Relaxed structures from a DFT study of Ga on Si's site next to Ga on Si's site in Si (Fd-3m)

They can include metastable forms and reference structures, such as a clean host or a free molecule. Learned potentials proposed many of the starting structures, and made any amorphous part.

A periodic cell (Ga2Si254), relaxed in DD-r2SCAN (8.5% exact exchange):
256
Lattice="-10.8755 10.8755 10.8755 10.8755 -10.8755 10.8755 10.8755 10.8755 -10.8755" pbc="T T T"
Si 9.516 9.518 -9.516
Si 10.88 8.163 -8.157
Si 9.523 6.807 -6.798
Si 6.797 14.949 -6.794
Si 5.44 5.442 -5.437
Si 8.149 8.158 -5.447
Si 8.157 13.591 -5.438
Si 5.44 16.291 -5.416
Si 4.083 4.082 -4.074
Si 9.518 4.08 -4.077
Si 14.955 4.077 -4.079
Si 6.796 6.8 -4.077
Si 12.232 6.796 -4.083
Si 9.501 9.517 -4.092
Si 6.787 12.234 -4.086
Si 4.077 14.939 -4.064
Si 5.44 2.72 -2.714
Si 16.315 2.723 -2.717
Si 2.717 5.439 -2.718
Si 8.153 5.437 -2.72
Si 13.588 5.434 -2.722
Si 5.436 8.158 -2.718
Si 10.854 8.154 -2.741
Si 2.718 10.874 -2.718
Si 8.142 10.874 -2.733
Si 5.436 13.585 -2.711
Si 2.719 16.299 -2.704
Si 4.077 1.36 -1.359
Si 14.956 1.361 -1.36
Si 6.796 4.079 -1.356
Si 12.232 4.074 -1.36
Si 4.077 6.798 -1.359
Si 9.512 6.795 -1.362
Si 14.933 6.802 -1.355
Si 6.795 9.516 -1.36
Si 12.2 9.517 -1.392
Si 4.077 12.229 -1.354
Si 9.493 12.238 -1.38
Si 6.794 14.954 -1.359
Si 9.523 1.358 -1.35
Si 1.36 14.946 -1.35
Si 5.435 -0.002 0
Si 10.88 -0.001 0.006
Si 16.313 0.001 0
Si 2.716 2.72 -0.001
Si 8.149 2.71 0.001
Si 13.595 2.718 -0.001
Si 5.436 5.438 0.001
Si 10.854 5.415 -0.003
Si 13.494 8.139 -0.017
Si 2.717 8.157 0
Si 8.154 8.155 -0.002
Si 0 10.875 -0.001
Si 5.437 10.874 0.003
Si 10.842 10.875 -0.034
Si 2.719 13.589 0.006
Si 8.152 13.595 -0.002
Si 0.009 16.321 0.001
Si 4.078 -1.36 1.36
Si 9.516 -1.36 1.361
Si 14.953 -1.359 1.36
Si 1.359 1.36 1.359
Si 6.791 1.353 1.361
Si 12.237 1.36 1.362
Si 17.673 1.36 1.357
Si -1.359 4.077 1.359
Si 4.076 4.078 1.359
Si 9.501 4.064 1.361
Si 14.951 4.077 1.362
Si 1.358 6.796 1.357
Si 6.795 6.797 1.36
Si 12.2 6.764 1.361
Si -1.359 9.519 1.362
Si 4.077 9.516 1.36
Si 9.513 9.514 1.358
Si 1.359 12.232 1.362
Si 6.796 12.236 1.361
Si -1.346 14.968 1.361
Si 4.078 14.953 1.361
Si 1.365 17.678 1.361
Si 5.437 -2.719 2.72
Si 10.874 -2.72 2.721
Si 16.31 -2.719 2.717
Si 2.718 0 2.719
Si 8.156 -0.002 2.72
Si 13.594 0 2.719
Si 19.031 0.001 2.717
Si 0 2.719 2.719
Si 5.431 2.714 2.718
Si 10.874 2.717 2.719
Si 16.314 2.718 2.718
Si -2.716 5.434 2.725
Si 2.718 5.438 2.717
Si 8.142 5.424 2.718
Si 13.592 5.435 2.721
Si 10.842 8.123 2.718
Si 0 8.156 2.718
Si 5.437 8.159 2.717
Si -2.717 10.877 2.721
Si 2.719 10.876 2.719
Si 8.155 10.873 2.717
Si 0.001 13.595 2.719
Si 5.438 13.596 2.721
Si -2.705 16.328 2.718
Si 2.72 16.314 2.72
Si 4.08 -4.08 4.08
Si 9.517 -4.083 4.081
Si 14.952 -4.078 4.079
Si 1.362 -1.357 4.079
Si 6.798 -1.362 4.08
Si 12.234 -1.36 4.079
Si 17.667 -1.358 4.073
Si -1.36 1.359 4.077
Si 4.076 1.357 4.079
Si 9.516 1.358 4.078
Si 14.951 1.36 4.076
Si 1.36 4.078 4.077
Si 6.787 4.071 4.078
Si 12.232 4.076 4.081
Si -1.355 6.796 4.081
Si 4.077 6.803 4.073
Si 9.493 6.776 4.082
Si 14.952 6.764 4.113
Si 12.217 9.417 4.096
Si -4.046 9.517 4.113
Si 1.359 9.518 4.076
Si 6.796 9.517 4.079
Si -1.358 12.237 4.081
Si 4.079 12.235 4.079
Si -4.058 14.976 4.082
Si 1.361 14.954 4.078
Si 5.44 -5.436 5.442
Si 2.719 -2.72 5.438
Si 8.155 -2.721 5.442
Si 13.592 -2.72 5.439
Si -0.001 0 5.436
Si 5.438 -0.001 5.438
Si 10.875 0 5.438
Si 16.307 -0.001 5.433
Si 2.718 2.72 5.436
Si 8.157 2.718 5.435
Si 13.594 2.717 5.439
Si 0.003 5.437 5.437
Si 5.436 5.445 5.429
Si 10.872 5.434 5.441
Si 2.719 8.163 5.433
Si 8.151 8.154 5.439
Si 0.001 10.876 5.439
Si 5.438 10.878 5.439
Si 10.88 10.855 5.434
Si -2.716 13.597 5.441
Si 2.719 13.594 5.438
Si 0 16.313 5.435
Si 13.595 8.123 5.471
Si -2.697 8.154 5.459
Si -5.404 10.875 5.471
Si 6.791 -4.072 6.808
Si 12.232 -4.083 6.796
Si 4.075 -1.357 6.797
Si 9.517 -1.361 6.797
Si 14.952 -1.36 6.797
Si 1.357 1.361 6.795
Si 6.797 1.362 6.793
Si 12.235 1.358 6.797
Si -1.361 4.08 6.795
Si 4.077 4.092 6.783
Si 9.514 4.075 6.799
Si -4.076 6.795 6.801
Si 1.36 6.807 6.79
Si 6.794 6.798 6.798
Si 12.231 6.776 6.82
Si -6.796 9.514 6.8
Si -1.346 9.517 6.812
Si 4.078 9.518 6.797
Si 9.512 9.51 6.801
Si -4.058 12.238 6.82
Si 1.361 12.234 6.797
Si 6.801 12.238 6.796
Si 5.44 2.74 8.134
Si 2.719 5.452 8.143
Si 8.154 -5.436 8.159
Si 5.426 -2.708 8.172
Si 10.871 -2.721 8.158
Si 2.717 0.002 8.154
Si 8.16 0.006 8.153
Si -0.003 2.722 8.153
Si 10.878 2.718 8.156
Si -2.718 5.437 8.16
Si 8.157 5.441 8.156
Si -5.436 8.155 8.159
Si 0.009 8.158 8.165
Si 5.436 8.158 8.157
Si 10.874 8.154 8.162
Si -8.155 10.873 8.158
Si -2.705 10.874 8.171
Si 2.72 10.876 8.158
Si 8.155 10.877 8.158
Si 0 13.591 8.156
Si 9.517 -9.514 9.512
Si 6.791 -6.786 9.522
Si 12.232 -6.799 9.512
Si 9.505 -4.072 9.522
Si 12.233 -1.362 9.515
Si 6.792 -1.339 9.521
Si 4.077 1.394 9.483
Si 9.52 1.362 9.516
Si 1.356 4.101 9.495
Si 6.799 4.082 9.514
Si -6.798 6.797 9.518
Si -1.361 6.8 9.517
Si 4.078 6.799 9.516
Si 9.515 6.798 9.52
Si -9.518 9.517 9.517
Si -4.078 9.516 9.518
Si 1.365 9.517 9.522
Si 6.796 9.516 9.517
Si 2.719 2.752 10.842
Si 10.874 -10.873 10.875
Si 8.155 -8.152 10.873
Si 5.426 -5.423 10.887
Si 10.871 -5.436 10.873
Si 8.141 -2.708 10.887
Si 5.455 0.1 10.858
Si 8.179 2.74 10.873
Si -5.439 5.438 10.878
Si -0.001 5.442 10.873
Si 5.439 5.44 10.874
Si -8.155 8.159 10.876
Si -2.72 8.158 10.878
Si 2.72 8.156 10.878
Si 8.156 8.158 10.877
Ga 4.257 -1.539 12.056
Si 1.341 1.377 12.136
Si 6.83 1.393 12.236
Si -1.364 4.082 12.23
Si 4.08 4.081 12.233
Si -4.079 6.798 12.236
Si 1.358 6.798 12.236
Si 6.797 6.799 12.235
Si 6.792 -4.074 12.255
Si 0.004 2.714 13.575
Si 5.471 2.752 13.594
Si -2.72 5.439 13.596
Si 2.721 5.439 13.592
Si 5.455 -2.737 13.694
Ga 2.539 0.18 13.774
Si -1.345 1.348 14.943
Si 1.37 4.063 14.943
Si 4.177 1.377 14.972
Si -4.075 4.077 14.957
Si -2.709 2.713 16.308
Si 2.738 2.714 16.309
Si 0.005 5.427 16.308
Si 1.37 1.348 17.658
Si -1.358 4.077 17.671
Si 0.005 2.713 19.022

A periodic cell (Ga2Si254, charge -1, net moment 1 μB), relaxed in DD-r2SCAN (8.5% exact exchange):
256
Lattice="-10.8755 10.8755 10.8755 10.8755 -10.8755 10.8755 10.8755 10.8755 -10.8755" pbc="T T T"
Si 9.516 9.517 -9.517
Si 10.88 8.162 -8.157
Si 8.156 10.877 -8.158
Si 9.522 6.804 -6.798
Si 5.439 5.439 -5.436
Si 10.876 5.438 -5.439
Si 8.15 8.158 -5.445
Si 8.156 13.593 -5.439
Si 5.436 16.299 -5.424
Si 4.077 4.085 -4.072
Si 9.517 4.078 -4.078
Si 6.796 6.799 -4.078
Si 12.233 6.796 -4.079
Si 4.076 9.515 -4.078
Si 9.505 9.516 -4.089
Si 6.789 12.234 -4.084
Si 4.078 14.943 -4.067
Si 5.439 2.72 -2.718
Si 10.876 2.718 -2.718
Si 16.315 2.723 -2.718
Si 2.719 5.443 -2.714
Si 8.155 5.438 -2.719
Si 13.595 5.431 -2.725
Si 5.437 8.158 -2.717
Si 10.861 8.158 -2.733
Si 2.717 10.874 -2.718
Si 8.145 10.876 -2.73
Si 5.436 13.587 -2.712
Si 2.718 16.302 -2.708
Si 9.522 1.358 -1.352
Si 14.955 1.362 -1.36
Si 6.796 4.078 -1.358
Si 12.233 4.078 -1.36
Si 4.077 6.801 -1.356
Si 9.515 6.796 -1.361
Si 14.929 6.8 -1.357
Si 6.797 9.516 -1.359
Si 12.213 9.509 -1.375
Si 4.078 12.23 -1.354
Si 9.501 12.233 -1.373
Si 1.36 14.948 -1.352
Si 6.795 14.953 -1.358
Si 10.88 0 0.006
Si 16.311 0.001 0.002
Si 2.717 2.719 -0.002
Si 8.15 2.712 0.002
Si 13.595 2.722 0
Si 5.437 5.439 0.001
Si 10.861 5.423 0.002
Si 13.539 8.144 -0.012
Si 2.717 8.159 0.002
Si 8.16 8.158 0.002
Si 5.439 10.874 0.003
Si 10.86 10.883 -0.022
Si 2.719 13.59 0.006
Si 0.007 16.319 0.002
Si 4.077 -1.359 1.359
Si 9.516 -1.36 1.361
Si 14.953 -1.36 1.36
Si 1.361 1.358 1.359
Si 6.792 1.354 1.36
Si 12.237 1.361 1.361
Si 17.673 1.362 1.359
Si -1.355 4.074 1.361
Si 4.076 4.078 1.359
Si 9.505 4.068 1.359
Si 14.952 4.083 1.362
Si 1.357 6.797 1.359
Si 6.797 6.797 1.359
Si 12.213 6.782 1.353
Si 4.078 9.517 1.36
Si 9.523 9.516 1.359
Si 1.357 12.232 1.361
Si 6.799 12.235 1.361
Si -1.349 14.965 1.359
Si 4.079 14.953 1.361
Si 1.364 17.678 1.36
Si 5.435 -2.717 2.72
Si 10.875 -2.721 2.72
Si 2.719 -0.001 2.719
Si 8.156 -0.001 2.72
Si 13.594 0 2.719
Si 0.003 2.716 2.718
Si 5.432 2.714 2.719
Si 10.875 2.72 2.72
Si 16.313 2.722 2.718
Si -2.713 5.431 2.718
Si 2.717 5.438 2.718
Si 8.145 5.427 2.72
Si 13.594 5.445 2.72
Si 10.86 8.135 2.726
Si -0.003 8.157 2.718
Si 5.439 8.159 2.718
Si 2.718 10.875 2.719
Si 8.161 10.874 2.717
Si -0.001 13.594 2.72
Si 5.44 13.595 2.72
Si -2.708 16.324 2.72
Si 2.72 16.314 2.72
Si 4.079 -4.079 4.081
Si 9.516 -4.082 4.081
Si 1.362 -1.358 4.081
Si 6.797 -1.361 4.081
Si 12.236 -1.361 4.077
Si 17.667 -1.359 4.073
Si -1.359 1.358 4.078
Si 4.076 1.357 4.081
Si 9.517 1.359 4.078
Si 14.952 1.361 4.076
Si -4.078 4.077 4.08
Si 1.36 4.077 4.078
Si 6.789 4.072 4.077
Si 12.236 4.082 4.077
Si -1.359 6.796 4.08
Si 4.078 6.802 4.073
Si 9.501 6.783 4.077
Si 14.961 6.782 4.101
Si -4.063 9.509 4.101
Si 1.357 9.518 4.076
Si 6.799 9.518 4.079
Si 12.222 9.461 4.091
Si -1.363 12.234 4.077
Si 4.079 12.233 4.077
Si -4.065 14.969 4.077
Si 1.359 14.953 4.078
Si 5.44 -5.437 5.442
Si 2.72 -2.719 5.441
Si 8.156 -2.721 5.442
Si 13.593 -2.721 5.439
Si 0 0.001 5.439
Si 5.437 -0.001 5.441
Si 10.878 -0.001 5.435
Si 16.307 0 5.433
Si 2.718 2.719 5.439
Si 8.156 2.718 5.437
Si 13.593 2.72 5.438
Si 0.001 5.438 5.437
Si 5.436 5.444 5.431
Si 10.873 5.437 5.44
Si 2.719 8.162 5.433
Si 8.155 8.155 5.439
Si -0.001 10.876 5.438
Si 5.44 10.877 5.439
Si 10.877 10.852 5.436
Si -2.718 13.596 5.44
Si 2.719 13.591 5.435
Si 13.587 8.135 5.453
Si -2.705 8.158 5.452
Si -5.416 10.883 5.454
Si 9.517 -6.798 6.796
Si 6.79 -4.072 6.808
Si 12.232 -4.082 6.797
Si 4.076 -1.358 6.802
Si 9.52 -1.359 6.793
Si 1.36 1.358 6.801
Si 6.798 1.361 6.797
Si 12.236 1.359 6.796
Si -1.36 4.078 6.796
Si 4.078 4.089 6.787
Si 9.516 4.077 6.798
Si -4.077 6.796 6.799
Si 1.36 6.804 6.791
Si 6.795 6.798 6.797
Si 12.236 6.783 6.812
Si -1.349 9.516 6.809
Si 4.079 9.517 6.797
Si 9.509 9.517 6.804
Si -4.065 12.233 6.812
Si 1.359 12.234 6.796
Si 6.8 12.238 6.797
Si 4.077 14.949 6.793
Si 5.435 2.733 8.142
Si 2.718 5.448 8.146
Si 8.155 -5.437 8.158
Si 5.43 -2.711 8.174
Si 10.871 -2.721 8.157
Si 2.718 0 8.164
Si 8.163 -0.001 8.151
Si -0.002 2.72 8.156
Si 10.876 2.718 8.157
Si -2.719 5.438 8.158
Si 8.156 5.439 8.157
Si -5.44 8.158 8.154
Si 0.007 8.158 8.163
Si 5.436 8.157 8.158
Si 10.874 8.155 8.158
Si -2.708 10.876 8.168
Si 2.72 10.877 8.157
Si 8.151 10.875 8.162
Si 9.516 -9.513 9.513
Si 6.79 -6.787 9.523
Si 12.232 -6.798 9.513
Si 9.505 -4.072 9.523
Si 12.232 -1.361 9.516
Si 6.794 -1.335 9.519
Si 4.085 1.381 9.501
Si 9.516 1.361 9.515
Si 1.361 4.093 9.503
Si 6.798 4.079 9.515
Si -6.797 6.797 9.516
Si -1.36 6.799 9.518
Si 4.078 6.796 9.517
Si 9.516 6.798 9.518
Si -4.079 9.516 9.516
Si 1.364 9.516 9.521
Si 6.793 9.517 9.52
Si -6.799 12.235 9.514
Si 10.874 -10.874 10.873
Si 8.156 -8.153 10.873
Si 5.43 -5.421 10.884
Si 10.871 -5.437 10.873
Si 8.139 -2.711 10.884
Si 10.872 -0.001 10.876
Si 5.45 0.055 10.863
Si -2.72 2.72 10.874
Si 2.711 2.734 10.854
Si 8.171 2.733 10.878
Si -5.439 5.439 10.876
Si -0.002 5.439 10.874
Si 5.436 5.434 10.877
Si -8.156 8.159 10.874
Si -2.721 8.158 10.876
Si 2.72 8.155 10.879
Si 8.155 8.157 10.877
Si -5.441 10.874 10.874
Ga 4.141 -1.423 12.172
Si 9.511 -1.358 12.237
Si 1.346 1.372 12.18
Si 6.812 1.381 12.228
Si -1.366 4.085 12.237
Si 4.078 4.071 12.235
Si -4.082 6.801 12.236
Si 1.359 6.794 12.237
Si 6.796 6.796 12.235
Si 6.794 -4.076 12.259
Si 5.45 -2.731 13.65
Si 8.149 0 13.595
Si 0.002 2.716 13.571
Si 5.459 2.734 13.602
Si -2.724 5.443 13.594
Si 2.72 5.433 13.593
Si 5.434 8.155 13.593
Ga 2.655 0.063 13.658
Si -1.343 1.352 14.947
Si 1.367 4.061 14.947
Si 4.133 1.372 14.967
Si -4.075 4.078 14.957
Si 4.076 6.794 14.954
Si -2.709 2.713 16.307
Si 2.742 2.716 16.311
Si 0.006 5.427 16.307
Si 4.078 -1.36 17.666
Si 1.367 1.352 17.656
Si 2.72 -0.002 19.028
Si 0.006 2.713 19.022
Si 1.359 -1.358 20.389

A periodic cell (Ga2Si254, charge -2), relaxed in DD-r2SCAN (8.5% exact exchange):
256
Lattice="-10.8755 10.8755 10.8755 10.8755 -10.8755 10.8755 10.8755 10.8755 -10.8755" pbc="T T T"
Si 10.88 8.162 -8.157
Si 8.156 10.875 -8.157
Si 9.524 6.806 -6.797
Si 6.796 9.515 -6.797
Si 5.438 5.434 -5.436
Si 10.876 5.44 -5.435
Si 8.158 8.158 -5.435
Si 9.514 4.077 -4.079
Si 6.795 6.796 -4.079
Si 12.233 6.798 -4.074
Si 9.516 9.515 -4.074
Si 6.792 12.234 -4.082
Si 4.079 14.957 -4.076
Si 16.313 2.718 -2.72
Si 2.72 5.443 -2.712
Si 8.157 5.439 -2.717
Si 13.596 5.431 -2.724
Si 5.432 8.158 -2.722
Si 10.879 8.161 -2.709
Si 2.717 10.876 -2.719
Si 8.149 10.878 -2.724
Si 5.436 13.595 -2.72
Si 2.711 16.297 -2.703
Si 9.519 1.358 -1.355
Si 14.951 1.361 -1.357
Si 1.356 4.085 -1.354
Si 6.794 4.077 -1.36
Si 12.231 4.073 -1.366
Si 4.076 6.801 -1.355
Si 9.515 6.797 -1.356
Si 14.944 6.793 -1.363
Si 1.357 9.516 -1.359
Si 6.791 9.514 -1.366
Si 4.079 12.233 -1.357
Si 9.511 12.227 -1.363
Si 1.361 14.941 -1.346
Si 10.878 0.001 0.004
Si 16.303 -0.001 0.01
Si 2.718 2.718 -0.004
Si 8.157 2.72 0.002
Si 13.594 2.723 0.002
Si 0 5.442 0.005
Si 5.437 5.439 0.002
Si 10.883 5.434 -0.004
Si 2.719 8.161 0.004
Si 8.152 8.165 -0.004
Si 5.441 10.876 0.002
Si 2.717 13.585 0.01
Si 9.519 -1.36 1.364
Si 14.947 -1.361 1.365
Si 20.391 -1.359 1.357
Si 1.359 1.357 1.356
Si 6.794 1.358 1.358
Si 12.235 1.363 1.362
Si 17.67 1.361 1.361
Si -1.356 4.075 1.361
Si 4.076 4.076 1.358
Si 9.513 4.082 1.358
Si 14.948 4.087 1.365
Si 1.357 6.801 1.364
Si 6.799 6.796 1.358
Si 12.219 6.803 1.357
Si 4.081 9.517 1.362
Si 9.521 9.501 1.357
Si 1.357 12.23 1.365
Si 6.805 12.23 1.365
Si 4.079 14.952 1.361
Si 1.359 17.673 1.357
Si 5.433 -2.715 2.718
Si 16.311 -2.722 2.72
Si 2.716 -0.002 2.718
Si 8.156 0.001 2.72
Si 13.592 0.001 2.721
Si 0.003 2.715 2.718
Si 5.427 2.71 2.72
Si 10.875 2.725 2.721
Si 16.311 2.723 2.719
Si -2.715 5.431 2.717
Si 2.719 5.438 2.72
Si 8.14 5.422 2.726
Si 13.591 5.455 2.721
Si 10.859 8.141 2.72
Si -0.005 8.159 2.72
Si 5.443 8.157 2.721
Si 2.719 10.874 2.721
Si 8.173 10.874 2.721
Si -0.004 13.594 2.72
Si 5.441 13.593 2.719
Si -2.707 16.326 2.722
Si 2.717 16.314 2.719
Si 4.073 -4.074 4.08
Si 1.36 -1.358 4.08
Si 6.796 -1.359 4.08
Si 12.236 -1.361 4.077
Si -1.357 1.355 4.08
Si 4.072 1.354 4.08
Si 9.516 1.362 4.078
Si 14.95 1.363 4.078
Si -4.073 4.073 4.081
Si 1.359 4.078 4.08
Si 6.783 4.066 4.076
Si 12.234 4.088 4.078
Si -1.365 6.798 4.08
Si 4.08 6.798 4.078
Si 9.504 6.786 4.056
Si 1.357 9.518 4.077
Si 6.806 9.517 4.078
Ga 12.227 9.509 4.086
Si -1.367 12.234 4.078
Si 4.081 12.233 4.078
Si -4.064 14.97 4.072
Si 1.357 14.954 4.078
Si 5.432 -5.434 5.437
Si 2.717 -2.717 5.442
Si 8.158 -2.721 5.437
Si 13.593 -2.722 5.436
Si 0.001 -0.001 5.442
Si 5.436 -0.001 5.441
Si 10.88 0.001 5.433
Si 16.308 0.001 5.434
Si -2.716 2.715 5.437
Si 2.717 2.718 5.441
Si 8.154 2.72 5.44
Si 13.592 2.725 5.438
Si -0.003 5.44 5.437
Si 5.438 5.437 5.44
Si 10.875 5.451 5.437
Si -2.729 8.161 5.433
Si 2.719 8.162 5.433
Si 8.169 8.158 5.437
Si -0.005 10.875 5.436
Si 5.443 10.874 5.438
Si -2.723 13.596 5.44
Si 2.719 13.59 5.434
Si 13.593 8.141 5.454
Si 10.859 10.875 5.454
Si 14.944 -6.794 6.802
Si 6.795 -4.077 6.798
Si 12.233 -4.082 6.797
Si 4.076 -1.358 6.804
Si 9.524 -1.359 6.788
Si 14.949 -1.36 6.794
Si 1.359 1.359 6.804
Si 6.797 1.361 6.799
Si 12.235 1.362 6.797
Si -1.359 4.077 6.798
Si 4.079 4.079 6.799
Si 9.52 4.084 6.793
Si -4.083 6.797 6.797
Si 1.359 6.806 6.788
Si 6.802 6.802 6.793
Si 12.257 6.786 6.809
Si -1.365 9.515 6.797
Si 4.08 9.517 6.797
Si 9.504 9.539 6.809
Si -4.076 12.227 6.802
Si 1.357 12.231 6.794
Si 6.799 12.237 6.799
Si 4.076 14.95 6.793
Si 8.168 -0.003 8.144
Si 2.715 5.451 8.144
Si 10.875 8.158 8.143
Si 10.883 -8.152 8.161
Si 8.157 -5.439 8.155
Si 5.438 -2.72 8.16
Si 10.876 -2.721 8.155
Si 2.717 0 8.167
Si -0.003 2.72 8.16
Si 5.432 2.714 8.163
Si 10.873 2.72 8.158
Si -2.721 5.439 8.155
Si 8.156 5.438 8.157
Si -5.435 8.165 8.161
Si -0.003 8.158 8.155
Si 5.438 8.155 8.158
Si -2.715 10.878 8.164
Si 2.719 10.875 8.157
Si 8.14 10.868 8.173
Si -5.439 13.594 8.154
Si 0 13.59 8.153
Si 9.513 -9.515 9.513
Si 6.794 -6.796 9.518
Si 9.514 -4.077 9.518
Si 1.36 -1.358 9.534
Si 6.812 -1.352 9.501
Si 4.076 1.358 9.53
Si 9.514 1.361 9.516
Si -4.078 4.077 9.518
Si 1.365 4.094 9.501
Si 6.796 4.078 9.517
Si -6.797 6.796 9.513
Si -1.359 6.796 9.518
Si 4.079 6.796 9.516
Si 9.52 6.802 9.511
Si -4.073 9.514 9.522
Si 1.359 9.515 9.517
Si 6.783 9.519 9.529
Si -6.803 12.23 9.508
Si 8.157 -8.158 10.875
Si 5.436 -5.435 10.876
Si 2.733 -2.722 10.882
Si 8.152 -2.72 10.874
Si -0.004 0.015 10.882
Si 5.448 -0.023 10.865
Si 10.871 -0.001 10.877
Si -2.717 2.719 10.876
Si 2.695 2.73 10.865
Si 8.149 2.714 10.881
Si -5.44 5.439 10.875
Si -0.003 5.435 10.874
Si 5.432 5.432 10.881
Si 10.873 5.437 10.875
Si -8.159 8.157 10.87
Si -2.716 8.158 10.88
Si 2.717 8.154 10.877
Si 8.154 8.155 10.875
Si -5.44 10.876 10.872
Si 6.8 -4.083 12.244
Si 4.093 -1.359 12.219
Si 9.509 -1.358 12.236
Si 1.359 1.375 12.219
Si 6.782 1.358 12.236
Si -1.365 4.082 12.244
Si 4.076 4.065 12.236
Si 9.514 4.079 12.234
Si -4.083 6.801 12.237
Si 1.359 6.791 12.236
Si 6.797 6.796 12.234
Si -6.801 9.517 12.232
Si 5.43 -2.722 13.58
Ga 2.725 0.007 13.588
Si 8.146 0 13.595
Si -0.004 2.713 13.58
Si 5.448 2.73 13.618
Si -2.727 5.443 13.592
Si 2.717 5.428 13.595
Si 0.001 8.153 13.596
Si 4.08 -4.072 14.97
Si 6.779 -1.358 14.952
Si -1.355 1.363 14.969
Si 4.093 1.375 14.954
Si -4.085 4.085 14.957
Si 1.36 4.061 14.952
Si -1.359 6.793 14.955
Si 4.076 6.791 14.953
Si 5.441 -5.441 16.305
Si 5.431 0.015 16.317
Si -2.724 2.723 16.305
Si 2.733 2.713 16.317
Si 0.004 5.429 16.309
Si 4.08 -1.375 17.667
Si 1.343 1.363 17.667
Si -1.36 4.075 17.673
Si 2.716 -0.002 19.015
Si 1.359 -1.359 20.382
Si 0 -0.001 21.745
